Relaxed structures from a DFT study of these cases:
- an O vacancy with added NH near the interface of amorphous HfO2 on amorphous InGa3Zn2O8
- an O vacancy near the interface of amorphous HfO2 on amorphous InGa3Zn2O8

They can include metastable forms and reference structures, such as a clean host or a free molecule. Learned potentials proposed many of the starting structures, and made any amorphous part.

A periodic cell (Ga30HHf40In10NO159Zn20), relaxed in r2SCAN:
261
Lattice="11 0 0 0 11 0 0 0 25.96" pbc="T T T"
O 6.249 8.412 0.013
Ga 0.854 4.842 0.178
O 0.62 1.328 0.384
Ga 1.792 9.36 0.548
O 4.498 5.737 0.741
O 4.272 10.985 0.666
O 10.26 5.832 0.945
O 0.471 8.094 0.851
O 3.421 8.452 0.912
Zn 4.764 1.883 0.978
In 9.735 2.431 1.087
O 7.693 9.962 1.313
Zn 7.278 0.847 1.703
O 1.812 5.511 1.667
O 7.163 5.847 1.697
Zn 7.064 7.963 1.765
In 9.783 9.798 1.809
O 1.047 10.371 1.946
Ga 1.4 1.289 2.129
O 6.213 2.611 2.135
Zn 5.692 4.563 2.06
Ga 4.489 9.764 2.088
O 3.153 2.022 2.178
Ga 0.493 6.773 2.266
O 9.001 7.771 2.328
O 0.584 3.03 2.381
O 9.337 0.85 2.465
Ga 8.88 5.609 2.511
In 3.454 6.758 2.452
O 8.9 3.72 2.554
Zn 2.604 3.837 2.682
O 5.22 8.068 2.85
O 5.762 0.049 2.98
O 1.701 7.845 3.158
O 4.221 4.883 3.364
O 3.344 10.152 3.488
Zn 7.545 2.861 3.609
O 10.574 5.8 3.559
Zn 4.047 1.004 3.698
Ga 1.502 9.654 3.726
Ga 0.135 4.064 3.878
O 10.297 9.623 3.973
O 1.166 0.754 4.069
O 8.155 6.04 4.27
In 10.076 0.778 4.492
In 9.043 7.938 4.477
Ga 6.734 10.636 4.463
O 1.871 4.258 4.56
Ga 5.436 7.867 4.699
O 7.087 8.871 4.696
O 8.014 0.95 4.934
O 3.462 6.884 4.864
O 10.218 2.953 5.026
O 6.593 3.535 5.091
Ga 3.445 5.032 5.139
O 3.678 1.96 5.266
Ga 7.201 5.172 5.527
O 1.608 9.312 5.587
O 5.885 6.421 5.708
O 5.862 0.222 5.978
In 1.893 1.245 6.013
Ga 2.745 8.013 6.105
Zn 5.055 2.89 6.166
O 4.556 8.681 6.325
O 10.807 0.302 6.545
O 9.709 7.889 6.453
Zn 0.005 9.292 6.672
Ga 7.451 1.089 6.76
Ga 10.412 3.372 6.798
O 4.048 4.519 6.814
Ga 4.722 10.367 7.105
O 7.959 5.154 7.229
O 1.028 2.639 7.32
O 10.531 5.125 7.288
O 3.014 0.006 7.389
Zn 5.631 7.22 7.393
O 6.3 2.295 7.568
O 9.064 2.272 7.555
Ga 9.117 6.58 7.597
O 1.996 7.43 7.685
O 8.298 10.719 7.781
Ga 9.924 0.588 8.192
Zn 0.966 5.83 8.205
O 7.381 7.59 8.257
O 5.753 10.325 8.612
In 7.672 3.597 8.658
Ga 4.18 4.673 8.735
O 0.354 9.804 8.664
O 4.489 6.686 8.848
Ga 7.423 9.38 8.821
Ga 2.163 10.347 8.891
Zn 1.748 2.663 9.025
O 3.746 2.882 9.121
Zn 5.433 1.59 9.175
O 10.153 6.894 9.211
O 5.99 4.669 9.441
Ga 2.802 7.394 9.432
O 2.349 5.465 9.575
O 3.405 9.176 9.586
O 1.923 0.787 9.957
O 9.9 0.95 10.022
Ga 10.694 8.683 10.037
O 7.135 2.111 10.116
In 6.242 6.639 10.15
O 8.899 9.276 10.155
O 8.975 4.055 10.338
O 6.413 8.801 10.483
Ga 9.657 5.737 10.586
O 1.302 7.818 10.601
Ga 4.841 9.892 10.628
O 4.777 0.706 10.706
O 1.193 3.152 10.795
Ga 8.307 1.018 10.983
Zn 0.488 0.443 11.142
In 3.308 2.042 11.207
O 8.115 6.538 11.187
Ga 1.901 4.846 11.433
Zn 7.34 3.532 11.619
O 3.586 4.07 11.664
O 0.006 5.305 11.709
Ga 7.852 9.089 11.695
O 5.045 6.663 11.848
O 0.058 9.607 11.846
In 10.375 3.126 12.088
H 7.977 6.813 12.145
O 7.527 10.824 12.186
O 4.585 9.403 12.374
O 8.515 2.092 12.489
Ga 4.885 4.987 12.529
Ga 1.144 8.059 12.497
O 2.096 6.342 12.819
O 0.105 1.27 12.851
O 2.913 0.987 12.952
N 6.402 4.117 13.078
O 7.662 8.012 13.137
Zn 5.672 8.011 13.158
O 1.326 3.737 13.375
O 10.592 7.42 13.397
Zn 10.399 10.447 13.472
Zn 3.514 10.236 13.628
O 9.752 4.202 13.852
Hf 0.266 5.535 13.898
O 2.14 8.642 14.025
Hf 7.386 0.949 14.108
Hf 1.667 1.97 14.139
O 4.259 5.253 14.374
Zn 9.028 7.578 14.557
Hf 3.199 6.928 14.692
O 8.884 10.749 14.659
O 5.718 2.037 14.817
O 4.957 7.955 14.943
Hf 5.747 4.071 15.01
O 0.458 10.699 15.09
O 6.144 10.632 15.264
O 8.48 2.196 15.356
O 1.666 5.713 15.376
O 3.087 2.501 15.541
O 3.272 10.624 15.506
O 10.078 5.999 15.633
O 7.309 5.16 15.704
O 0.494 2.097 15.8
Hf 9.09 4.172 15.831
Hf 9.934 0.853 16.098
O 8.001 8.055 16.061
Hf 4.608 0.984 16.164
Hf 1.594 9.458 16.157
Hf 6.161 8.897 16.425
O 2.748 7.692 16.596
O 0.015 8.124 16.734
O 10.958 4.113 17.027
O 5.452 3.971 17.109
Hf 0.692 6.219 17.1
Hf 1.841 2.989 17.181
O 10.032 10.395 17.503
O 5.968 1.205 17.643
O 5.506 7.2 17.565
O 8.446 4.258 17.766
Hf 6.813 5.584 17.842
Hf 9.124 8.497 17.751
O 9.545 1.84 17.88
O 3.5 1.863 17.916
O 4.891 9.745 17.872
O 2.103 10.136 17.899
O 2.184 4.832 18.02
O 7.444 9.648 17.963
Hf 3.709 8.066 18.436
O 1.049 1.81 18.618
O 8.253 6.839 18.652
Hf 5.283 2.84 18.823
Hf 10.071 3.646 18.901
O 10.764 5.758 18.912
O 1.675 7.506 18.982
Hf 6.415 10.948 19.245
Hf 10.076 0.426 19.255
Hf 2.675 0.498 19.338
O 6.123 4.726 19.519
O 10.147 8.439 19.546
O 3.861 6.436 19.675
O 6.924 2.08 19.814
Hf 1.796 5.617 19.932
O 4.629 0.927 20.015
O 3.264 9.412 20.085
O 8.367 10.81 20.128
O 0.771 10.785 20.197
O 0.742 3.91 20.347
O 8.889 4.533 20.299
O 4.161 3.444 20.44
Hf 9.467 6.511 20.445
O 9.858 2.087 20.457
Hf 0.975 8.77 20.505
O 6.134 9.743 20.937
O 2.363 1.587 21.154
Hf 4.747 5.316 21.206
Hf 7.598 3.282 21.27
O 0.412 6.792 21.268
O 8.046 7.686 21.314
Hf 0.559 2.284 21.522
O 2.666 5.604 21.759
Hf 8.099 9.632 21.809
Hf 4.367 9.044 21.869
O 10.257 9.459 21.94
Hf 4.207 2.007 22.004
O 6.64 4.908 22.036
O 5.287 7.183 22.024
O 2.277 8.445 22.15
O 6.22 2.146 22.505
O 9.144 5.751 22.511
O 4.229 10.96 22.53
O 8.699 2.807 22.915
O 4.234 3.969 22.911
Hf 7.234 6.691 22.96
O 0.486 3.466 23.126
Hf 1.624 6.77 23.079
O 0.419 0.932 23.232
O 7.16 8.731 23.479
O 8.659 10.767 23.489
Hf 10.652 10.151 23.74
Hf 9.671 4.351 23.839
O 3.169 1.712 24.03
O 0.331 8.208 23.981
O 4.253 8.917 24.018
Hf 7.101 2.212 24.395
O 3.082 6.353 24.419
O 0.297 5.788 24.511
O 5.774 5.967 24.475
Hf 3.92 10.858 24.56
O 6.064 0.322 24.698
Hf 1.268 2.163 24.666
Hf 4.13 4.479 24.792
O 8.421 6.673 24.769
O 8.03 3.954 25.024
O 1.911 10.304 24.955
Hf 7.485 9.957 25.141
O 5.424 3.012 25.409
Hf 10.175 7.355 25.392
Hf 4.614 7.455 25.358
O 10.665 3.489 25.518
O 2.321 3.813 25.482
O 9.591 9.425 25.5
Zn 7.199 5.489 25.796
O 8.204 1.302 25.885

A periodic cell (Ga30HHf40In10NO159Zn20, charge +1, net moment 1 μB), relaxed in r2SCAN:
261
Lattice="11 0 0 0 11 0 0 0 25.96" pbc="T T T"
O 6.281 8.39 0.011
Ga 0.855 4.85 0.191
O 0.622 1.329 0.366
Ga 1.807 9.35 0.542
O 4.51 5.735 0.728
O 4.271 10.977 0.661
O 0.523 8.052 0.827
O 3.44 8.446 0.915
Zn 4.762 1.879 0.971
O 10.264 5.83 0.953
In 9.736 2.423 1.084
O 7.688 9.957 1.327
Zn 7.276 0.845 1.714
O 1.823 5.5 1.684
O 7.171 5.848 1.7
Zn 7.071 7.956 1.784
In 9.781 9.803 1.823
O 1.037 10.358 1.929
Ga 1.4 1.279 2.116
O 6.211 2.599 2.134
Zn 5.703 4.558 2.065
Ga 4.491 9.751 2.09
O 3.152 2.013 2.169
Ga 0.501 6.766 2.275
O 9.024 7.771 2.325
O 0.589 3.018 2.38
O 9.339 0.847 2.469
O 8.896 3.708 2.542
Ga 8.889 5.593 2.51
In 3.463 6.745 2.461
Zn 2.618 3.825 2.692
O 5.223 8.05 2.866
O 5.764 0.03 2.979
O 1.704 7.837 3.174
O 4.239 4.867 3.371
O 3.338 10.146 3.479
Zn 7.551 2.855 3.602
O 10.578 5.785 3.564
Zn 4.059 0.994 3.679
Ga 1.497 9.647 3.723
Ga 0.156 4.053 3.882
O 10.316 9.612 3.983
O 1.167 0.729 4.058
O 8.153 6.03 4.27
In 10.082 0.77 4.497
In 9.07 7.915 4.479
Ga 6.74 10.597 4.453
O 1.891 4.249 4.567
Ga 5.462 7.824 4.715
O 7.104 8.836 4.692
O 8.02 0.909 4.936
O 3.472 6.854 4.872
O 10.229 2.931 5.014
O 6.619 3.512 5.097
Ga 3.471 5.002 5.16
O 3.693 1.927 5.26
Ga 7.218 5.152 5.536
O 1.638 9.323 5.603
O 5.881 6.377 5.734
O 5.868 0.17 5.976
In 1.925 1.157 5.996
Zn 5.083 2.841 6.148
Ga 2.761 8 6.097
O 4.58 8.627 6.36
O 9.741 7.864 6.451
O 10.81 0.28 6.563
Ga 7.45 1.029 6.75
Zn 0.013 9.284 6.674
Ga 10.473 3.334 6.783
O 4.083 4.462 6.843
Ga 4.753 10.311 7.12
O 10.523 5.092 7.247
O 1.1 2.605 7.268
O 7.939 5.154 7.259
Zn 5.64 7.16 7.438
O 3.058 10.983 7.423
O 6.323 2.256 7.558
O 9.113 2.26 7.558
Ga 9.123 6.573 7.605
O 2.055 7.393 7.691
O 8.305 10.692 7.792
Zn 0.947 5.838 8.148
Ga 9.913 0.578 8.206
O 7.396 7.577 8.25
In 7.729 3.548 8.623
O 5.785 10.333 8.635
O 0.419 9.772 8.67
Ga 4.225 4.578 8.757
O 4.546 6.57 8.94
Ga 7.457 9.347 8.87
Ga 2.221 10.263 8.907
Zn 1.818 2.472 8.967
Zn 5.489 1.424 9.151
O 3.791 2.778 9.185
O 10.234 6.866 9.179
Ga 2.842 7.324 9.429
O 2.337 5.366 9.503
O 6.038 4.539 9.552
O 3.49 9.102 9.572
O 2.022 0.691 10.013
O 9.873 0.932 10.041
Ga 10.751 8.648 10.024
O 7.174 2.006 10.052
O 8.966 9.25 10.136
In 6.354 6.543 10.21
O 8.893 4.125 10.406
O 6.441 8.75 10.521
O 0.938 2.988 10.617
Ga 9.601 5.829 10.631
O 1.375 7.788 10.622
Ga 4.879 9.802 10.695
O 4.938 0.631 10.83
Ga 8.271 0.885 11.016
Zn 0.484 0.476 11.121
In 3.403 1.906 11.224
Ga 1.708 4.564 11.151
O 8.185 6.78 11.202
Zn 7.034 3.444 11.412
O 3.466 4.003 11.617
O 0.062 5.333 11.643
Ga 7.995 8.735 11.698
O 0.135 9.61 11.859
In 10.144 3.118 11.997
O 5.22 6.577 11.968
O 7.747 10.621 12.233
O 4.471 9.284 12.407
O 8.212 2.11 12.482
Ga 1.209 8.082 12.507
Ga 4.039 5.392 12.597
O 10.917 1.307 12.797
O 2.814 0.922 12.94
N 6.437 4.463 12.896
H 7.041 5.291 12.928
O 2.357 6.386 12.878
Zn 5.737 8.058 13.232
O 1.304 3.7 13.251
O 10.69 7.366 13.362
O 7.652 8.168 13.397
Zn 10.355 10.424 13.444
Zn 3.491 10.213 13.685
O 9.708 4.23 13.761
Hf 0.313 5.487 13.831
Hf 7.406 0.824 14.085
Hf 1.519 1.92 14.084
O 2.086 8.665 14.131
O 4.255 5.299 14.442
O 5.698 2.112 14.615
Zn 8.966 7.408 14.58
O 8.932 10.7 14.738
Hf 3.184 7.05 14.856
O 4.943 8.017 15.001
O 0.568 10.903 15.018
Hf 5.704 4.079 15.054
O 8.44 2.16 15.316
O 6.1 10.674 15.259
O 1.662 5.696 15.373
O 2.982 2.466 15.472
O 7.333 5.085 15.548
O 10.077 5.958 15.56
O 3.299 10.613 15.571
O 0.322 2.309 15.702
Hf 9.138 4.096 15.794
Hf 9.938 0.898 16.095
Hf 4.579 1.063 16.085
O 7.945 7.908 16.183
Hf 1.486 9.548 16.22
Hf 6.185 8.924 16.471
O 2.653 7.758 16.674
O 10.962 8.122 16.678
O 5.389 3.987 17.01
Hf 1.806 3.05 17.132
O 10.938 4.171 17.065
Hf 0.658 6.226 17.078
O 5.467 7.226 17.538
O 10.261 10.416 17.459
O 5.914 1.246 17.591
O 8.43 4.315 17.687
Hf 9.147 8.544 17.748
Hf 6.854 5.688 17.801
O 3.48 1.944 17.878
O 9.483 1.85 17.869
O 7.556 9.816 17.865
O 2.176 10.149 17.924
O 2.168 4.88 18.007
O 4.995 9.729 18
O 1.023 1.83 18.519
Hf 3.674 8.142 18.487
O 8.234 6.904 18.683
Hf 5.266 2.888 18.795
Hf 10.036 3.677 18.902
O 10.734 5.814 18.905
O 1.641 7.575 19.024
Hf 10.059 0.44 19.242
Hf 6.402 10.991 19.229
Hf 2.664 0.571 19.326
O 6.056 4.825 19.393
O 10.126 8.507 19.548
O 3.825 6.503 19.682
O 6.91 2.135 19.778
Hf 1.761 5.67 19.929
O 4.62 0.979 19.984
O 3.246 9.475 20.121
O 8.358 10.844 20.133
O 8.828 4.56 20.244
O 0.765 10.847 20.18
O 0.704 3.939 20.311
O 9.849 2.111 20.439
O 4.189 3.478 20.43
Hf 9.454 6.533 20.453
Hf 0.956 8.825 20.549
O 6.138 9.792 20.941
O 2.35 1.666 21.129
Hf 4.73 5.356 21.182
Hf 7.607 3.278 21.288
O 0.393 6.826 21.276
O 8.05 7.719 21.319
Hf 0.535 2.325 21.534
O 2.645 5.613 21.745
Hf 8.099 9.661 21.82
Hf 4.367 9.078 21.878
O 10.272 9.504 21.943
Hf 4.201 2.044 22.007
O 6.629 4.923 21.968
O 5.292 7.209 22.016
O 2.277 8.461 22.168
O 6.222 2.158 22.495
O 9.128 5.73 22.458
O 4.213 10.995 22.522
O 8.703 2.83 22.929
O 4.234 3.997 22.9
Hf 7.232 6.696 22.943
O 0.464 3.505 23.126
Hf 1.62 6.779 23.087
O 0.423 0.954 23.223
O 7.199 8.722 23.497
O 8.665 10.783 23.504
Hf 10.662 10.171 23.759
Hf 9.64 4.404 23.877
O 3.159 1.737 24.023
O 0.307 8.213 23.97
O 4.277 8.942 24.02
Hf 7.101 2.201 24.401
O 3.094 6.372 24.407
O 0.302 5.801 24.518
O 5.787 5.973 24.457
Hf 3.911 10.879 24.559
O 6.059 0.32 24.689
Hf 1.257 2.197 24.66
O 8.473 6.567 24.726
Hf 4.133 4.487 24.793
O 1.908 10.292 24.944
O 8.015 3.931 25.054
Hf 7.487 9.968 25.16
O 5.416 3.005 25.398
Hf 10.178 7.364 25.403
Hf 4.628 7.464 25.353
O 10.66 3.501 25.522
O 2.319 3.833 25.476
O 9.594 9.421 25.517
Zn 7.186 5.486 25.8
O 8.2 1.278 25.885

A periodic cell (Ga30HHf40In10NO159Zn20, charge +1, net moment 1 μB), relaxed in r2SCAN:
261
Lattice="11 0 0 0 11 0 0 0 25.96" pbc="T T T"
O 6.3 8.404 0.009
Ga 0.873 4.852 0.199
O 0.623 1.325 0.356
Ga 1.822 9.353 0.546
O 4.517 5.747 0.731
O 4.281 10.991 0.655
O 0.575 8.025 0.798
O 10.278 5.832 0.945
O 3.46 8.463 0.91
Zn 4.77 1.891 0.982
In 9.728 2.444 1.077
O 7.701 9.966 1.334
Zn 7.281 0.859 1.72
O 1.838 5.508 1.688
O 7.185 5.875 1.704
Zn 7.093 7.976 1.786
In 9.792 9.831 1.826
O 1.037 10.363 1.923
Ga 1.4 1.297 2.108
O 6.224 2.62 2.134
Zn 5.724 4.577 2.085
Ga 4.507 9.774 2.086
O 3.156 2.027 2.163
Ga 0.512 6.78 2.271
O 9.063 7.792 2.312
O 0.59 3.036 2.361
O 9.342 0.873 2.464
O 8.898 3.726 2.542
Ga 8.904 5.609 2.513
In 3.469 6.77 2.462
Zn 2.639 3.839 2.687
O 5.236 8.079 2.852
O 5.77 0.06 2.976
O 1.709 7.863 3.16
O 4.248 4.898 3.366
O 3.347 10.166 3.468
Zn 7.566 2.859 3.616
O 10.593 5.799 3.558
Zn 4.052 1.011 3.686
Ga 1.508 9.672 3.723
Ga 0.173 4.07 3.868
O 1.182 0.764 4.045
O 10.316 9.652 3.983
O 8.169 6.069 4.258
In 10.095 0.81 4.492
In 9.074 7.955 4.47
Ga 6.753 10.65 4.455
O 1.904 4.255 4.556
Ga 5.462 7.885 4.699
O 7.114 8.886 4.674
O 8.027 0.975 4.921
O 3.468 6.893 4.863
O 10.242 2.973 5.015
O 6.612 3.563 5.08
Ga 3.469 5.045 5.147
O 3.698 1.965 5.255
Ga 7.217 5.2 5.516
O 1.638 9.343 5.588
O 5.891 6.436 5.705
O 5.888 0.228 5.974
In 1.916 1.246 6.001
Zn 5.082 2.894 6.142
Ga 2.759 8.028 6.102
O 4.577 8.692 6.325
O 9.745 7.909 6.436
O 10.831 0.338 6.535
Zn 0.016 9.331 6.648
Ga 7.479 1.093 6.753
Ga 10.458 3.4 6.783
O 4.088 4.521 6.817
Ga 4.742 10.378 7.098
O 7.957 5.199 7.228
O 1.069 2.66 7.299
O 10.544 5.147 7.283
O 3.045 0.036 7.393
Zn 5.656 7.239 7.397
O 6.327 2.314 7.548
O 9.112 2.3 7.547
Ga 9.134 6.618 7.59
O 2.038 7.442 7.692
O 8.335 10.753 7.787
Ga 9.965 0.617 8.205
O 7.407 7.64 8.22
Zn 0.937 5.895 8.251
In 7.718 3.605 8.604
O 0.38 9.852 8.639
O 5.782 10.388 8.605
Ga 4.231 4.675 8.728
Ga 7.449 9.413 8.837
O 4.546 6.661 8.871
Ga 2.192 10.357 8.885
Zn 1.751 2.686 9.012
Zn 5.498 1.523 9.142
O 3.768 2.893 9.132
O 10.204 6.924 9.185
Ga 2.85 7.408 9.426
O 6.035 4.623 9.505
O 2.367 5.488 9.589
O 3.459 9.192 9.555
O 1.953 0.792 9.967
O 9.962 1.006 10.048
O 7.232 2.012 10.034
Ga 10.712 8.716 9.991
In 6.341 6.629 10.149
O 8.932 9.344 10.127
O 8.933 4.138 10.35
O 6.418 8.817 10.478
Ga 9.568 5.86 10.627
O 1.332 7.873 10.576
Ga 4.874 9.904 10.638
O 4.869 0.729 10.753
O 1.169 3.167 10.777
Ga 8.341 0.868 10.967
In 3.342 2.042 11.135
Zn 0.536 0.478 11.194
O 8.156 6.833 11.173
Zn 7.328 3.424 11.418
Ga 1.853 4.864 11.385
O 3.545 4.053 11.727
O 10.977 5.344 11.667
Ga 7.943 8.782 11.676
O 0.069 9.636 11.834
O 5.096 6.72 11.851
In 10.327 3.118 12.034
O 7.681 10.666 12.192
O 4.479 9.415 12.364
O 8.39 2.063 12.462
Ga 1.126 8.081 12.465
Ga 4.698 5.125 12.555
N 6.457 4.436 12.722
O 2.092 6.361 12.781
O 2.91 1.073 12.904
O 0.088 1.303 12.919
Zn 5.664 8.129 13.165
H 7.077 5.017 13.289
O 1.227 3.768 13.377
O 10.581 7.458 13.393
O 7.574 8.219 13.372
Zn 10.316 10.421 13.44
Zn 3.393 10.29 13.579
O 9.583 4.253 13.717
Hf 0.167 5.543 13.835
Hf 7.412 0.845 14.041
O 2.106 8.671 14.021
Hf 1.735 2.049 14.145
O 4.229 5.278 14.343
Zn 8.979 7.599 14.544
Hf 3.111 6.969 14.674
O 8.83 10.681 14.719
O 5.718 1.987 14.791
O 4.895 7.922 14.936
O 0.285 10.537 15.107
O 6.122 10.53 15.2
O 8.535 2.132 15.282
O 1.58 5.748 15.309
Hf 5.158 3.822 15.36
O 3.024 10.858 15.41
O 3.158 2.865 15.508
O 6.977 4.812 15.507
O 9.959 5.931 15.57
Hf 8.862 4.136 15.686
O 0.655 1.926 15.847
Hf 9.942 0.823 16.088
O 7.983 7.861 16.172
Hf 1.512 9.441 16.169
Hf 4.711 0.606 16.257
Hf 6.168 8.763 16.359
O 2.679 7.704 16.572
O 10.926 8.078 16.763
O 10.907 4.039 16.954
Hf 0.552 6.137 17.02
Hf 1.839 2.98 17.21
O 5.178 4.064 17.277
O 4.734 9.828 17.453
O 9.972 10.393 17.543
O 5.456 7.237 17.597
O 6.019 1.224 17.682
O 8.365 4.329 17.65
Hf 9.072 8.504 17.811
O 3.484 1.795 17.879
O 9.529 1.853 17.863
Hf 6.765 5.616 17.914
O 2.088 10.104 17.906
O 2.1 4.86 17.974
O 7.34 9.632 17.981
Hf 3.627 8.107 18.414
O 1.028 1.781 18.653
O 8.154 6.849 18.734
Hf 10.021 3.663 18.841
Hf 5.247 2.791 18.904
O 10.697 5.772 18.866
O 1.658 7.57 19.037
Hf 10.152 0.484 19.249
Hf 6.546 0.028 19.333
Hf 2.687 0.482 19.349
O 6.101 4.736 19.538
O 3.82 6.428 19.633
O 10.088 8.407 19.586
O 6.96 2.105 19.854
Hf 1.769 5.662 19.901
O 4.669 0.947 20.005
O 3.455 9.455 20.012
O 8.449 10.826 20.149
O 8.814 4.523 20.205
O 0.806 10.755 20.198
O 0.708 3.941 20.28
O 9.858 2.121 20.465
O 4.144 3.444 20.468
Hf 9.434 6.474 20.455
Hf 0.879 8.758 20.558
O 6.207 9.802 20.979
O 2.367 1.609 21.141
Hf 4.715 5.338 21.208
Hf 7.623 3.305 21.332
O 0.381 6.767 21.282
O 8.073 7.692 21.35
Hf 0.568 2.354 21.514
O 2.646 5.599 21.732
Hf 4.404 9.064 21.854
Hf 8.155 9.633 21.853
O 6.61 4.911 22.041
O 5.304 7.198 21.998
O 10.298 9.467 21.968
Hf 4.193 2.029 22.056
O 2.31 8.438 22.083
O 9.109 5.66 22.435
O 6.213 2.161 22.517
O 4.222 10.973 22.521
O 4.221 3.997 22.925
O 8.69 2.827 22.976
Hf 7.244 6.678 22.958
O 0.468 3.508 23.122
Hf 1.647 6.771 23.079
O 0.439 0.957 23.216
O 7.237 8.712 23.518
O 8.708 10.771 23.517
Hf 10.707 10.174 23.779
Hf 9.642 4.407 23.909
O 3.17 1.72 24.026
O 0.351 8.21 23.965
O 4.285 8.925 24.007
Hf 7.099 2.203 24.418
O 3.116 6.375 24.399
O 0.326 5.797 24.51
O 5.807 5.982 24.476
Hf 3.924 10.858 24.557
O 6.069 0.31 24.68
Hf 1.262 2.198 24.655
O 8.52 6.516 24.708
Hf 4.142 4.499 24.817
O 1.911 10.286 24.937
O 8.04 3.908 25.119
Hf 7.513 9.983 25.168
O 5.42 3.008 25.405
Hf 10.21 7.363 25.398
Hf 4.649 7.472 25.363
O 10.684 3.501 25.526
O 2.334 3.829 25.482
O 9.629 9.416 25.527
Zn 7.206 5.483 25.812
O 8.203 1.253 25.883
